Relaxed structures from a DFT study of Mo on Cu's site at the 1/2⟨110⟩ edge dislocation in Cu (Fm-3m)

They can include metastable forms and reference structures, such as a clean host or a free molecule. Learned potentials proposed many of the starting structures, and made any amorphous part.

The defect in the perfect supercell (Cu287Mo), relaxed in PBEsol with the first 48 atoms held:
288
Lattice="20.1574 0 0 10.0787 18.5157 0 0 0 8.7284" pbc="T T T"
Cu 5.039 6.172 0
Cu 7.559 6.172 0
Cu 10.079 6.172 0
Cu 12.598 6.172 0
Cu 8.819 2.057 0.727
Cu 16.378 8.229 0.727
Cu 18.898 8.229 0.727
Cu 21.417 8.229 0.727
Cu 18.898 14.401 0.727
Cu 7.559 4.115 1.455
Cu 10.079 4.115 1.455
Cu 17.638 10.287 1.455
Cu 20.157 10.287 1.455
Cu 8.819 0 2.182
Cu 6.299 6.172 2.182
Cu 8.819 6.172 2.182
Cu 11.339 6.172 2.182
Cu 18.898 12.344 2.182
Cu 15.118 8.229 2.91
Cu 17.638 8.229 2.91
Cu 20.157 8.229 2.91
Cu 22.677 8.229 2.91
Cu 8.819 4.115 3.637
Cu 18.898 10.287 3.637
Cu 5.039 6.172 4.364
Cu 7.559 6.172 4.364
Cu 10.079 6.172 4.364
Cu 12.598 6.172 4.364
Cu 8.819 2.057 5.092
Cu 16.378 8.229 5.092
Cu 18.898 8.229 5.092
Cu 21.417 8.229 5.092
Cu 18.898 14.401 5.092
Cu 7.559 4.115 5.819
Cu 10.079 4.115 5.819
Cu 17.638 10.287 5.819
Cu 20.157 10.287 5.819
Cu 8.819 0 6.546
Cu 6.299 6.172 6.546
Cu 8.819 6.172 6.546
Cu 11.339 6.172 6.546
Cu 18.898 12.344 6.546
Cu 15.118 8.229 7.274
Cu 17.638 8.229 7.274
Cu 20.157 8.229 7.274
Cu 22.677 8.229 7.274
Cu 8.819 4.115 8.001
Cu 18.898 10.287 8.001
Cu 0.023 0.038 0.011
Cu 2.534 0.007 0.004
Cu 5.046 0.003 0.001
Cu 7.561 0.001 0.001
Cu 10.076 0.001 0.001
Cu 12.592 0.001 0.002
Cu 15.103 0.005 0.005
Cu 17.616 0.036 0.01
Cu 7.559 12.331 0.007
Cu 10.082 12.329 0.008
Cu 12.601 12.343 0
Cu 15.122 12.344 0
Cu 22.677 12.343 0
Cu 25.197 12.342 0
Cu 1.274 2.079 0.732
Cu 3.785 2.061 0.729
Cu 6.301 2.058 0.729
Cu 11.336 2.058 0.729
Cu 13.851 2.06 0.729
Cu 16.363 2.078 0.732
Cu 18.896 2.075 0.723
Cu 6.299 8.229 0.73
Cu 8.819 8.226 0.731
Cu 11.339 8.228 0.73
Cu 13.86 8.227 0.728
Cu 23.935 8.227 0.728
Cu 11.343 14.402 0.729
Cu 13.863 14.401 0.726
Cu 16.382 14.401 0.726
Cu 21.416 14.401 0.727
Cu 23.937 14.4 0.726
Cu 26.457 14.401 0.729
Cu 8.822 14.367 0.753
Cu 2.527 4.126 1.457
Cu 5.04 4.115 1.456
Cu 12.596 4.114 1.456
Cu 15.11 4.125 1.458
Cu 17.636 4.121 1.453
Cu 20.158 4.121 1.453
Cu 7.559 10.283 1.46
Cu 10.08 10.282 1.461
Cu 12.601 10.285 1.455
Cu 15.119 10.288 1.455
Cu 22.677 10.287 1.455
Cu 25.196 10.285 1.456
Cu 10.105 16.46 1.491
Cu 12.619 16.461 1.451
Cu 15.127 16.46 1.459
Cu 17.64 16.459 1.455
Cu 20.156 16.458 1.454
Cu 22.67 16.458 1.459
Cu 25.178 16.459 1.451
Cu 27.699 16.458 1.49
Cu 1.272 0.009 2.187
Cu 3.788 0.004 2.186
Cu 6.303 0.003 2.184
Cu 11.335 0.002 2.183
Cu 13.849 0.002 2.186
Cu 16.366 0.006 2.186
Cu 18.897 0.004 2.173
Cu 3.783 6.177 2.184
Cu 13.855 6.175 2.185
Cu 16.377 6.174 2.182
Cu 18.897 6.178 2.178
Cu 21.418 6.175 2.181
Cu 8.82 12.326 2.202
Cu 11.341 12.344 2.185
Cu 13.86 12.346 2.18
Cu 16.381 12.344 2.18
Cu 21.416 12.343 2.18
Cu 23.937 12.344 2.18
Cu 26.456 12.343 2.185
Cu 2.525 2.062 2.911
Cu 5.043 2.061 2.913
Cu 7.56 2.059 2.911
Cu 10.077 2.059 2.91
Cu 12.594 2.058 2.913
Cu 15.112 2.059 2.91
Cu 17.635 2.06 2.902
Cu 20.158 2.06 2.902
Cu 5.04 8.231 2.912
Cu 7.558 8.227 2.911
Cu 10.079 8.227 2.912
Cu 12.598 8.231 2.912
Cu 10.083 14.397 2.923
Cu 12.604 14.402 2.908
Cu 15.124 14.401 2.906
Cu 17.64 14.401 2.91
Cu 20.157 14.4 2.909
Cu 22.674 14.399 2.907
Cu 25.193 14.4 2.908
Cu 27.715 14.396 2.924
Cu 3.78 4.115 3.639
Cu 6.301 4.117 3.638
Cu 11.337 4.116 3.638
Cu 13.856 4.113 3.639
Cu 16.377 4.115 3.635
Cu 18.897 4.125 3.628
Cu 21.416 4.115 3.634
Cu 6.301 10.285 3.64
Cu 8.82 10.275 3.646
Cu 11.34 10.286 3.639
Cu 13.86 10.288 3.635
Cu 16.38 10.285 3.636
Cu 21.416 10.284 3.636
Cu 23.936 10.286 3.635
Cu 11.366 16.459 3.639
Cu 13.868 16.459 3.637
Cu 16.384 16.459 3.637
Cu 18.898 16.458 3.637
Cu 21.412 16.458 3.637
Cu 23.928 16.457 3.638
Cu 26.43 16.457 3.636
Cu 28.977 16.458 3.638
Cu 0.002 0.005 4.351
Cu 2.524 0.001 4.367
Cu 5.043 0.002 4.367
Cu 7.56 0.001 4.365
Cu 10.077 0 4.364
Cu 12.593 0 4.368
Cu 15.113 -0.001 4.367
Cu 17.634 0.003 4.352
Cu 15.118 6.17 4.363
Cu 17.637 6.174 4.362
Cu 20.158 6.174 4.363
Cu 22.676 6.17 4.363
Cu 7.559 12.341 4.372
Cu 10.082 12.34 4.373
Cu 12.604 12.342 4.364
Cu 15.123 12.343 4.361
Cu 17.64 12.343 4.363
Cu 20.157 12.342 4.363
Cu 22.674 12.341 4.361
Cu 25.192 12.339 4.364
Cu 1.26 2.058 5.089
Cu 3.78 2.057 5.094
Cu 6.301 2.058 5.094
Cu 11.336 2.057 5.094
Cu 13.856 2.055 5.094
Cu 16.376 2.057 5.09
Cu 18.897 2.074 5.073
Cu 6.298 8.226 5.093
Cu 8.819 8.223 5.096
Cu 11.339 8.227 5.093
Cu 13.861 8.226 5.09
Cu 23.933 8.224 5.09
Cu 8.82 14.397 5.102
Cu 11.351 14.395 5.089
Cu 13.868 14.399 5.088
Cu 16.382 14.4 5.09
Cu 21.414 14.399 5.09
Cu 23.929 14.396 5.089
Cu 26.445 14.392 5.088
Cu 2.521 4.116 5.819
Cu 5.039 4.114 5.819
Cu 12.598 4.113 5.819
Cu 15.115 4.116 5.819
Cu 17.636 4.119 5.813
Cu 20.157 4.118 5.814
Cu 7.559 10.28 5.821
Cu 10.081 10.28 5.822
Cu 12.607 10.276 5.816
Cu 15.121 10.287 5.818
Cu 22.676 10.286 5.818
Cu 25.19 10.274 5.817
Cu 10.096 16.459 5.785
Cu 12.617 16.457 5.824
Cu 15.126 16.459 5.815
Cu 17.64 16.459 5.819
Cu 20.156 16.458 5.819
Cu 22.668 16.457 5.816
Cu 25.177 16.455 5.823
Cu 27.691 16.456 5.784
Cu 1.26 0 6.546
Cu 3.78 0 6.549
Cu 6.301 0 6.547
Cu 11.335 0 6.548
Cu 13.854 -0.001 6.548
Cu 16.374 -0.001 6.546
Cu 18.895 0.033 6.522
Cu 3.781 6.174 6.546
Cu 13.857 6.174 6.546
Cu 16.378 6.173 6.545
Cu 18.898 6.175 6.543
Cu 21.418 6.172 6.545
Cu 11.354 12.323 6.543
Cu 13.866 12.341 6.545
Cu 16.381 12.344 6.545
Cu 21.416 12.343 6.545
Cu 23.932 12.34 6.545
Cu 26.443 12.322 6.543
Cu 8.82 12.325 6.551
Cu 2.519 2.058 7.275
Cu 5.04 2.058 7.274
Cu 7.558 2.058 7.275
Cu 10.077 2.058 7.275
Cu 12.595 2.057 7.274
Cu 15.116 2.058 7.274
Cu 17.635 2.071 7.267
Cu 20.158 2.069 7.267
Cu 5.04 8.229 7.276
Cu 7.558 8.226 7.275
Cu 10.079 8.225 7.276
Cu 12.598 8.229 7.276
Cu 10.101 14.364 7.264
Cu 12.614 14.396 7.27
Cu 15.125 14.4 7.272
Cu 17.64 14.4 7.273
Cu 20.156 14.4 7.273
Cu 22.671 14.399 7.274
Cu 25.183 14.394 7.271
Cu 27.694 14.362 7.264
Cu 3.78 4.117 8.001
Cu 6.3 4.116 8.001
Cu 11.338 4.115 8.001
Cu 13.856 4.116 8.002
Cu 16.376 4.118 7.999
Cu 18.897 4.126 7.997
Cu 21.417 4.118 7.998
Cu 6.3 10.282 8.005
Cu 8.819 10.274 8.006
Cu 11.34 10.283 8.003
Cu 13.861 10.285 8.001
Cu 16.379 10.286 8.001
Cu 21.417 10.286 8.001
Cu 23.937 10.284 8.002
Cu 11.383 16.459 8.003
Cu 13.889 16.459 8.001
Cu 16.389 16.459 8
Cu 18.898 16.459 8.001
Cu 21.407 16.458 8.002
Cu 23.907 16.457 8.001
Cu 26.413 16.458 8
Mo 28.977 16.458 8.002
Cu 15.118 6.172 8.727
Cu 17.637 6.176 8.727
Cu 20.158 6.175 8.727
Cu 22.677 6.172 8.727
Cu 17.64 12.343 8.728
Cu 20.159 12.343 8.727
